Relaxed structures: P-6m2 NbN(10-10) on Pm-3m HfRu(100)

5 cells of NbN(10-10) on 4 of HfRu(100), with [2-423] along [010]; the film is strained by +0.2% and −2.3% in the plane and +0.6% along its normal. The learned potential PET-MAD placed the film on the substrate, for up to three pairs of terminations. DFT then relaxed up to 6 Å on each side of the interface, with the rest of the substrate held and the rest of the film rigid, and the same atoms of each slab alone.

The interface (16 Hf, 25 N, 25 Nb and 16 Ru atoms), relaxed in r2SCAN+rVV10:
82
Lattice="6.4389 0 0 0 6.4389 0 0 0 38.4" pbc="T T F"
Ru 1.609 1.605 7.13
Ru 4.829 1.605 7.13
Ru 1.609 4.825 7.13
Ru 4.829 4.825 7.13
Hf 0.001 3.216 8.431
Hf 3.22 3.216 8.431
Hf 0.001 6.435 8.431
Hf 3.22 6.435 8.431
Ru 1.611 1.608 10.147
Ru 4.83 1.608 10.147
Ru 1.611 4.827 10.147
Ru 4.83 4.827 10.147
Hf 0 0 11.686
Hf 3.219 0 11.686
Hf 0 3.219 11.686
Hf 3.219 3.219 11.686
Ru 1.605 1.606 13.336
Ru 4.824 1.605 13.317
Ru 1.605 4.825 13.317
Ru 4.825 4.825 13.318
Hf 3.219 0.002 14.928
Hf 3.198 3.22 14.926
Hf 6.421 3.203 14.931
Hf 0.002 6.424 14.925
Ru 4.815 1.599 16.479
Ru 1.599 4.821 16.482
Ru 4.816 4.818 16.513
Ru 1.594 1.599 16.634
Hf 3.515 0.202 18.231
Hf 6.096 2.983 18.238
Hf 2.956 3.483 18.225
Hf 0.22 6.146 18.222
N 3.492 0.898 20.235
N 6.097 2.258 20.234
N 2.249 3.496 20.232
N 4.791 4.795 20.165
N 0.897 6.102 20.235
Nb 5.415 0.29 20.99
Nb 1.574 1.579 20.965
Nb 4.172 2.866 20.99
Nb 0.294 4.174 20.99
Nb 2.853 5.423 20.988
N 2.21 0.296 22.694
N 4.792 1.578 22.709
N 0.935 2.86 22.694
N 3.512 4.148 22.706
N 6.071 5.447 22.706
Nb 0.285 0.935 23.559
Nb 2.86 2.22 23.559
Nb 5.438 3.51 23.564
Nb 1.572 4.797 23.562
Nb 4.146 6.084 23.563
N 3.505 0.934 25.275
N 6.08 2.222 25.275
N 2.217 3.51 25.275
N 4.792 4.798 25.275
N 0.929 6.085 25.275
Nb 5.433 0.29 26.137
Nb 1.57 1.577 26.137
Nb 4.145 2.865 26.137
Nb 0.282 4.153 26.137
Nb 2.858 5.441 26.137
N 2.213 0.289 27.845
N 4.788 1.577 27.845
N 0.925 2.865 27.845
N 3.501 4.152 27.845
N 6.076 5.44 27.845
Nb 0.281 0.933 28.715
Nb 2.856 2.22 28.715
Nb 5.432 3.508 28.715
Nb 1.569 4.796 28.715
Nb 4.144 6.084 28.715
N 3.501 0.933 30.396
N 6.076 2.221 30.396
N 2.213 3.509 30.396
N 4.788 4.797 30.396
N 0.925 6.085 30.396
Nb 5.434 0.292 31.273
Nb 1.57 1.58 31.273
Nb 4.146 2.868 31.273
Nb 0.282 4.156 31.273
Nb 2.858 5.444 31.273

The strained slab of P-6m2 NbN(10-10) alone (25 N and 25 Nb atoms), relaxed in r2SCAN+rVV10:
50
Lattice="6.4389 0 0 0 6.4389 0 0 0 24" pbc="T T F"
N 3.481 0.912 6.52
N 6.056 2.2 6.52
N 2.192 3.488 6.521
N 4.768 4.776 6.52
N 0.905 6.063 6.521
Nb 5.412 0.269 7.137
Nb 1.549 1.557 7.137
Nb 4.124 2.845 7.137
Nb 0.261 4.132 7.137
Nb 2.837 5.42 7.137
N 2.194 0.269 8.904
N 4.769 1.556 8.904
N 0.906 2.844 8.904
N 3.481 4.132 8.904
N 6.057 5.42 8.904
Nb 0.262 0.913 9.76
Nb 2.837 2.2 9.76
Nb 5.413 3.488 9.76
Nb 1.55 4.776 9.76
Nb 4.125 6.064 9.76
N 3.483 0.913 11.481
N 6.059 2.201 11.481
N 2.195 3.489 11.481
N 4.771 4.777 11.481
N 0.907 6.064 11.481
Nb 5.412 0.269 12.342
Nb 1.548 1.556 12.342
Nb 4.124 2.844 12.342
Nb 0.261 4.132 12.342
Nb 2.836 5.42 12.342
N 2.191 0.268 14.051
N 4.767 1.556 14.051
N 0.903 2.844 14.051
N 3.479 4.131 14.051
N 6.055 5.419 14.051
Nb 0.259 0.912 14.921
Nb 2.835 2.199 14.921
Nb 5.41 3.487 14.921
Nb 1.547 4.775 14.921
Nb 4.123 6.063 14.921
N 3.479 0.912 16.602
N 6.054 2.2 16.602
N 2.191 3.488 16.602
N 4.767 4.776 16.602
N 0.903 6.064 16.602
Nb 5.412 0.271 17.479
Nb 1.549 1.559 17.479
Nb 4.124 2.847 17.479
Nb 0.261 4.135 17.479
Nb 2.837 5.423 17.479

The interface (16 Hf, 25 N, 25 Nb and 16 Ru atoms), relaxed in r2SCAN+rVV10:
82
Lattice="6.4389 0 0 0 6.4389 0 0 0 38.4" pbc="T T F"
Hf 0.003 0.003 7.155
Hf 3.222 0.003 7.155
Hf 0.003 3.223 7.155
Hf 3.222 3.223 7.155
Ru 1.61 1.608 8.694
Ru 4.83 1.608 8.694
Ru 1.61 4.827 8.694
Ru 4.83 4.827 8.694
Hf 0.003 0 10.382
Hf 3.222 0 10.382
Hf 0.003 3.219 10.382
Hf 3.222 3.219 10.382
Ru 1.61 1.61 11.984
Ru 4.829 1.61 11.984
Ru 1.61 4.829 11.984
Ru 4.829 4.829 11.984
Hf 3.218 0.001 13.61
Hf 6.438 0.002 13.624
Hf 3.218 3.221 13.626
Hf 6.438 3.221 13.656
Ru 1.605 1.628 15.177
Ru 4.841 1.615 15.176
Ru 1.593 4.83 15.176
Ru 4.83 4.816 15.177
Hf 3.216 0.005 16.803
Hf 6.436 0.004 16.848
Hf 3.216 3.224 16.855
Hf 6.435 3.224 17.003
Ru 1.573 1.42 18.298
Ru 4.632 1.649 18.301
Ru 1.798 4.802 18.3
Ru 4.858 5.031 18.299
N 1.297 0.716 20.237
N 3.912 1.924 20.238
N 2.51 4.539 20.239
N 5.125 5.746 20.237
N 6.43 3.232 20.364
Nb 3.211 0.012 20.893
Nb 5.801 1.308 20.939
Nb 1.922 2.6 20.937
Nb 4.5 3.863 20.938
Nb 0.621 5.155 20.939
N 6.43 0.012 22.656
N 2.571 1.3 22.653
N 5.14 2.579 22.683
N 1.281 3.885 22.683
N 3.85 5.164 22.653
Nb 4.496 0.653 23.518
Nb 0.637 1.945 23.526
Nb 3.211 3.232 23.525
Nb 5.784 4.519 23.526
Nb 1.926 5.811 23.518
N 1.28 0.657 25.236
N 3.856 1.945 25.236
N 6.431 3.232 25.236
N 2.568 4.52 25.236
N 5.143 5.808 25.236
Nb 3.208 0.012 26.098
Nb 5.784 1.3 26.098
Nb 1.921 2.588 26.098
Nb 4.496 3.876 26.098
Nb 0.633 5.163 26.098
N 6.427 0.012 27.807
N 2.564 1.3 27.807
N 5.139 2.587 27.807
N 1.276 3.875 27.807
N 3.852 5.163 27.807
Nb 4.495 0.655 28.677
Nb 0.632 1.943 28.677
Nb 3.207 3.231 28.677
Nb 5.783 4.519 28.677
Nb 1.92 5.806 28.677
N 1.276 0.656 30.357
N 3.852 1.944 30.357
N 6.427 3.232 30.357
N 2.564 4.519 30.357
N 5.139 5.807 30.357
Nb 3.209 0.015 31.235
Nb 5.785 1.303 31.235
Nb 1.921 2.591 31.235
Nb 4.497 3.878 31.235
Nb 0.633 5.166 31.235
